Relaxed crystal structures

Pt3P2S8 (P-3m1), relaxed in r2SCAN+D4:
{"group": "P-3m1", "cell": {"a": 6.997, "c": 7.352}, "sites": [["Pt", "3e", 0.5, 0, 0], ["P", "2d", "1/3", "2/3", 0.3311], ["S", "2d", "1/3", "2/3", 0.5899], ["S", "6i", 0.1826, 0.8174, 0.1781]]}

AgScP2S6 (P-31c), relaxed in r2SCAN+D4:
{"group": "P-31c", "cell": {"a": 6.166, "c": 12.977}, "sites": [["Ag", "2d", "2/3", "1/3", 0.25], ["Sc", "2a", 0, 0, 0.25], ["P", "4f", "1/3", "2/3", 0.1648], ["S", "12i", 0.3074, 0.3385, 0.1217]]}

ScPS4 (P4/nbm), relaxed in r2SCAN+D4:
{"group": "P4/nbm", "origin": 2, "cell": {"a": 6.523, "c": 5.897}, "sites": [["Sc", "2a", 0.25, 0.25, 0], ["P", "2c", 0.75, 0.25, 0], ["S", "8m", 0.0814, 0.9186, 0.2283]]}

CdGeP2S6 (P3), relaxed in r2SCAN+D4:
{"group": "P3", "cell": {"a": 6.198, "c": 6.648}, "sites": [["Cd", "1b", "1/3", "2/3", 0], ["Ge", "1c", "2/3", "1/3", 0.4837], ["P", "1a", 0, 0, 0.2139], ["P", "1a", 0, 0, 0.871], ["S", "3d", 0.2942, -0.0395, 0.2991], ["S", "3d", 0.6983, 0.0268, 0.7995]]}

ZnGeP2S6 (P3), relaxed in r2SCAN+D4:
{"group": "P3", "cell": {"a": 6.062, "c": 6.582}, "sites": [["Zn", "1b", "1/3", "2/3", 0.93], ["Ge", "1c", "2/3", "1/3", 0.4186], ["P", "1a", 0, 0, 0.1327], ["P", "1a", 0, 0, 0.7924], ["S", "3d", 0.3018, 0.9584, 0.2108], ["S", "3d", 0.6714, -0.0108, 0.7189]]}

LiYP2S6 (P-31c), relaxed in r2SCAN+D4:
{"group": "P-31c", "cell": {"a": 6.27, "c": 13.105}, "sites": [["Li", "2d", "2/3", "1/3", 0.25], ["Y", "2a", 0, 0, 0.25], ["P", "4f", "1/3", "2/3", 0.1658], ["S", "12i", 0.34, 0.3586, 0.1237]]}

GePSeS2 (P21/c), relaxed in r2SCAN+D4:
{"group": "P2_1/n", "cell": {"a": 9.504, "b": 7.531, "c": 6.586, "beta": 92.5}, "sites": [["Ge", "4e", 0.2546, 0.3037, 0.9069], ["P", "4e", 0.0715, 0.3948, 0.4469], ["S", "4e", 0.2574, 0.5152, 0.3993], ["Se", "4e", 0.9544, 0.3006, 0.174], ["S", "4e", 0.0745, 0.1964, 0.6571]]}

Ge2P2S6 (P3), relaxed in r2SCAN+D4:
{"group": "P3", "cell": {"a": 6.221, "c": 6.803}, "sites": [["Ge", "1b", "1/3", "2/3", 0.94], ["Ge", "1c", "2/3", "1/3", 0.4266], ["P", "1a", 0, 0, 0.1659], ["P", "1a", 0, 0, 0.8292], ["S", "3d", 0.3053, 0.9807, 0.2443], ["S", "3d", 0.6926, 0.0106, 0.7462]]}

CdGeP2S6 (R3), relaxed in r2SCAN+D4:
{"group": "R3", "cell": {"a": 6.217, "c": 20.359}, "sites": [["Cd", "3a", 0, 0, 0.314], ["Ge", "3a", 0, 0, 0.8064], ["P", "3a", 0, 0, 0.0618], ["P", "3a", 0, 0, 0.9522], ["S", "9b", 0.2854, 0.9464, 0.0879], ["S", "9b", 0.7095, 0.0358, 0.9221]]}

Ge2P2S6 (R-3), relaxed in r2SCAN+rVV10:
{"group": "R-3", "cell": {"a": 5.986, "c": 22.464}, "sites": [["Ge", "6c", 0, 0, 0.2095], ["P", "6c", 0, 0, 0.0504], ["S", "18f", 0.312, 0.9665, 0.072]]}

ScGaP2S6 (R3), relaxed in r2SCAN+rVV10:
{"group": "R3", "cell": {"a": 6.236, "c": 21.897}, "sites": [["Sc", "3a", 0, 0, 0.329], ["Ga", "3a", 0, 0, 0.8059], ["P", "3a", 0, 0, 0.0533], ["P", "3a", 0, 0, 0.9527], ["S", "9b", 0.2724, 0.9319, 0.0797], ["S", "9b", 0.6803, 0.9861, 0.9272]]}

CdGeP2S6 (Pc), relaxed in r2SCAN+rVV10:
{"group": "Pn", "cell": {"a": 9.585, "b": 7.013, "c": 6.284, "beta": 93.1}, "sites": [["Ge", "2a", 0.258, 0.0838, 0.905], ["Cd", "2a", 0.7366, 0.3812, 0.0443], ["P", "2a", 0.0632, 0.1437, 0.4229], ["P", "2a", 0.9337, 0.3699, 0.5628], ["S", "2a", 0.2451, 0.2626, 0.358], ["S", "2a", 0.9392, 0.0476, 0.1694], ["S", "2a", 0.0745, 0.9278, 0.6471], ["S", "2a", 0.7531, 0.2352, 0.6366], ["S", "2a", 0.046, 0.4678, 0.8155], ["S", "2a", 0.9149, 0.5559, 0.3176]]}

ZnGeP2S6 (R3), relaxed in r2SCAN+D4:
{"group": "R3", "cell": {"a": 6.06, "c": 20.978}, "sites": [["Zn", "3a", 0, 0, 0.3164], ["Ge", "3a", 0, 0, 0.8191], ["P", "3a", 0, 0, 0.0766], ["P", "3a", 0, 0, 0.9705], ["S", "9b", 0.2999, 0.9534, 0.0994], ["S", "9b", 0.6916, 1.0215, 0.9424]]}
